Relaxed structures from a DFT study of these cases:
- Mo(CO)6 adsorbed on a full inhibitor layer of butyltrihydroxysilane (bound by Si(nBu)(OH)3 → SiC4H11O3* + ½ H2; 5.4 per nm²) on bare W(110)
- the reaction [C4H11O3Si]* + Mo(CO)6 → [C4H11O3Si]Mo(CO)5* + CO at a full inhibitor layer of butyltrihydroxysilane (bound by Si(nBu)(OH)3 → SiC4H11O3* + ½ H2; 5.4 per nm²) on bare W(110)
- the reaction Mo(CO)6 → Mo(CO)5* + CO* at a full inhibitor layer of butyltrihydroxysilane (bound by Si(nBu)(OH)3 → SiC4H11O3* + ½ H2; 5.4 per nm²) on bare W(110)
- Mo(CO)6 adsorbed on a full inhibitor layer of butyltrihydroxysilane (bound by Si(nBu)(OH)3 → SiC4H11O3* + ½ H2; 5.4 per nm²), less one molecule per cell, on bare W(110)
- the reaction Mo(CO)6 → Mo(CO)5* + CO* at a full inhibitor layer of butyltrihydroxysilane (bound by Si(nBu)(OH)3 → SiC4H11O3* + ½ H2; 5.4 per nm²), less one molecule per cell, on bare W(110)
- the reaction [C4H11O3Si]* + Mo(CO)6 → [C4H11O3Si]Mo(CO)5* + CO at a full inhibitor layer of butyltrihydroxysilane (bound by Si(nBu)(OH)3 → SiC4H11O3* + ½ H2; 5.4 per nm²), less one molecule per cell, on bare W(110)

They can include metastable forms and reference structures, such as a clean host or a free molecule. Learned potentials proposed many of the starting structures, and made any amorphous part.

A slab (C33H77MoO26Si7W84), relaxed in r2SCAN+rVV10 with the first 42 atoms held:
228
Lattice="12.9382 0 0 -5.9863 11.47 0 0 0 32.5" pbc="T T F"
W 3.862 0.273 6
W 11.586 0.819 6
W 6.373 1.365 6
W 1.159 1.912 6
W 8.883 2.458 6
W 3.669 3.004 6
W -1.545 3.55 6
W 6.179 4.096 6
W 0.965 4.643 6
W 8.69 5.189 6
W 3.476 5.735 6
W -1.738 6.281 6
W 5.986 6.827 6
W 0.772 7.374 6
W 8.497 7.92 6
W 3.283 8.466 6
W -1.931 9.012 6
W 5.793 9.558 6
W 0.579 10.104 6
W -4.635 10.651 6
W 3.09 11.197 6
W 0 0 8.235
W 7.724 0.546 8.235
W 2.51 1.092 8.235
W 10.235 1.639 8.235
W 5.021 2.185 8.235
W -0.193 2.731 8.235
W 7.531 3.277 8.235
W 2.317 3.823 8.235
W 10.042 4.37 8.235
W 4.828 4.916 8.235
W -0.386 5.462 8.235
W 7.338 6.008 8.235
W 2.124 6.554 8.235
W -3.09 7.101 8.235
W 4.635 7.647 8.235
W -0.579 8.193 8.235
W 7.145 8.739 8.235
W 1.931 9.285 8.235
W -3.283 9.832 8.235
W 4.441 10.378 8.235
W -0.772 10.924 8.235
W 11.585 0.808 10.449
W 3.849 0.254 10.478
W 6.384 1.367 10.461
W 1.167 1.924 10.456
W 8.895 2.465 10.468
W 3.676 3.001 10.453
W -1.536 3.551 10.472
W 6.191 4.102 10.47
W 0.976 4.66 10.459
W 8.697 5.183 10.472
W 3.484 5.737 10.465
W -1.741 6.281 10.481
W 5.988 6.829 10.466
W 0.763 7.378 10.469
W 8.499 7.923 10.497
W 3.275 8.475 10.451
W -1.949 9 10.485
W 5.782 9.549 10.457
W 0.562 10.102 10.47
W -4.635 10.642 10.478
W 3.088 11.202 10.482
W 12.925 0.021 12.585
W 7.736 0.558 12.619
W 2.507 1.088 12.644
W 5.046 2.147 12.597
W -0.165 2.714 12.564
W 4.846 4.892 12.629
W 2.153 6.571 12.63
W -0.785 10.886 12.64
W 10.274 1.669 12.713
W 7.539 3.309 12.7
W 2.339 3.809 12.667
W 10.078 4.369 12.664
W -0.325 5.43 12.683
W 7.291 6.021 12.685
W -3.115 7.093 12.696
W 4.621 7.659 12.678
W -0.622 8.158 12.658
W 7.108 8.79 12.657
W 1.887 9.28 12.685
W 4.415 10.411 12.652
W -3.326 9.844 12.796
O 4.648 7.558 14.745
O 1.806 9.309 14.741
O 10.215 1.734 14.825
O 5.126 2.006 14.829
O 7.375 3.242 14.807
O 2.41 3.863 14.835
O 7.109 6.199 14.766
O 2.309 6.558 14.844
O 2.697 1.207 14.946
O 10.209 4.278 14.903
O 0.09 5.238 14.903
H 8.443 6.665 14.931
O 6.973 8.767 14.924
O -3.431 9.979 14.936
O 4.091 10.524 14.892
O 7.851 0.699 14.976
H 7.681 1.707 14.984
H 3.932 4.299 15.018
O 4.896 4.607 14.964
O -3.46 6.814 15.037
H 3.243 6.905 15.024
O -0.673 8.265 14.955
H 3.456 9.78 15.041
O -0.524 10.809 15.025
H 6.714 11.4 14.964
H 5.925 0.188 15.149
H 4.213 1.713 15.074
H 2.326 2.112 15.117
H 10.169 3.285 15.097
H -1.615 8.495 15.075
H 7.909 8.903 15.182
Si 5.904 3.36 15.44
Si 1.649 5.166 15.445
Si 6.127 7.366 15.365
Si 9.444 0.49 15.48
Si 0.387 9.465 15.457
H -0.541 5.647 15.562
H 0.467 2.33 15.709
Si -3.911 11.297 15.716
C 0.271 0.162 15.922
Si 9.923 5.512 15.942
H 11.824 1.778 16.094
C -0.069 1.6 16.334
O -1.574 5.927 16.631
H 6.767 10.916 16.612
H 7.754 5.209 16.9
H -1.574 6.755 17.126
C 5.995 7.131 17.201
H -2.258 11.332 17.222
C 9.636 0.253 17.315
H 3.769 2.752 17.261
C 5.922 3.069 17.272
H 8.834 3.928 17.333
C 8.76 5.02 17.271
C 1.915 5.059 17.272
H 2.995 5.251 17.319
C 0.658 9.343 17.29
O -3.224 11.384 17.26
H 10.718 0.086 17.41
H 6.332 2.051 17.355
H 6.042 6.047 17.368
H 1.728 9.131 17.41
H 1.836 3.986 17.48
H 3.851 7.211 17.47
H 3.221 10.737 17.541
H -0.425 3.99 17.633
H 6.893 7.532 17.692
H 0.15 8.448 17.655
H 0.612 11.469 17.676
C 0.136 1.907 17.809
H 6.628 3.703 17.803
H 4.648 8.733 17.77
C 4.548 3.13 17.938
C 4.75 7.655 17.915
H 1.2 2.037 18.044
H 9.424 2.275 18.077
H 11.202 2.929 18.082
H 4.304 4.179 18.119
C -0.673 3.119 18.234
C 0.281 10.542 18.157
H -0.812 10.608 18.239
H 0.172 5.816 18.339
O -2.113 8.126 18.334
H -0.188 1.041 18.388
C 9.207 1.251 18.392
C 1.261 5.819 18.426
H 1.571 6.867 18.402
H 8.124 1.218 18.543
H 8.808 6.711 18.622
C 8.956 5.629 18.66
C -2.775 8.954 18.798
H 9.989 5.474 18.997
O 6.103 10.008 18.985
C 7.248 10.112 19.041
H 4.677 1.323 19.079
C 4.441 2.378 19.257
H -0.528 3.37 19.287
H 6.97 5.269 19.379
C 4.805 7.327 19.406
H 4.705 6.24 19.526
H 1.958 10.446 19.473
H 10.995 1.013 19.553
H 3.397 2.407 19.587
Mo -3.788 10.519 19.602
C 0.868 10.47 19.565
C 9.915 0.982 19.72
H 8.088 3.952 19.656
H 1.532 4.092 19.659
C 7.997 5.041 19.682
C 1.65 5.176 19.761
H 5.803 7.572 19.787
H 0.672 8.331 19.831
H 2.718 5.34 19.945
H 2.754 7.854 19.857
H 3.713 11.427 20.037
H 6.391 2.798 20.108
H 0.625 11.386 20.114
C 3.758 8.045 20.237
H 3.923 9.124 20.208
C 1.375 0.74 20.404
C 5.337 2.925 20.356
C 0.42 9.251 20.355
H 5.16 3.994 20.507
H -0.657 9.238 20.519
H 9.851 2.973 20.571
C 9.553 1.954 20.831
H -0.235 5.545 20.763
C -2.227 11.133 20.751
O 0.935 1.654 20.94
H 8.478 1.959 21.028
C 0.837 5.645 20.958
C 8.235 5.547 21.094
H 8.106 6.629 21.153
H 1.031 6.689 21.201
C -4.259 9.547 21.21
H 5.156 2.419 21.304
H 3.781 7.729 21.282
H 0.904 9.22 21.333
H 9.25 5.319 21.429
O 4.461 0.012 21.591
H 10.059 1.692 21.762
H 1.069 5.05 21.843
H 7.541 5.092 21.804
O -4.549 8.974 22.168
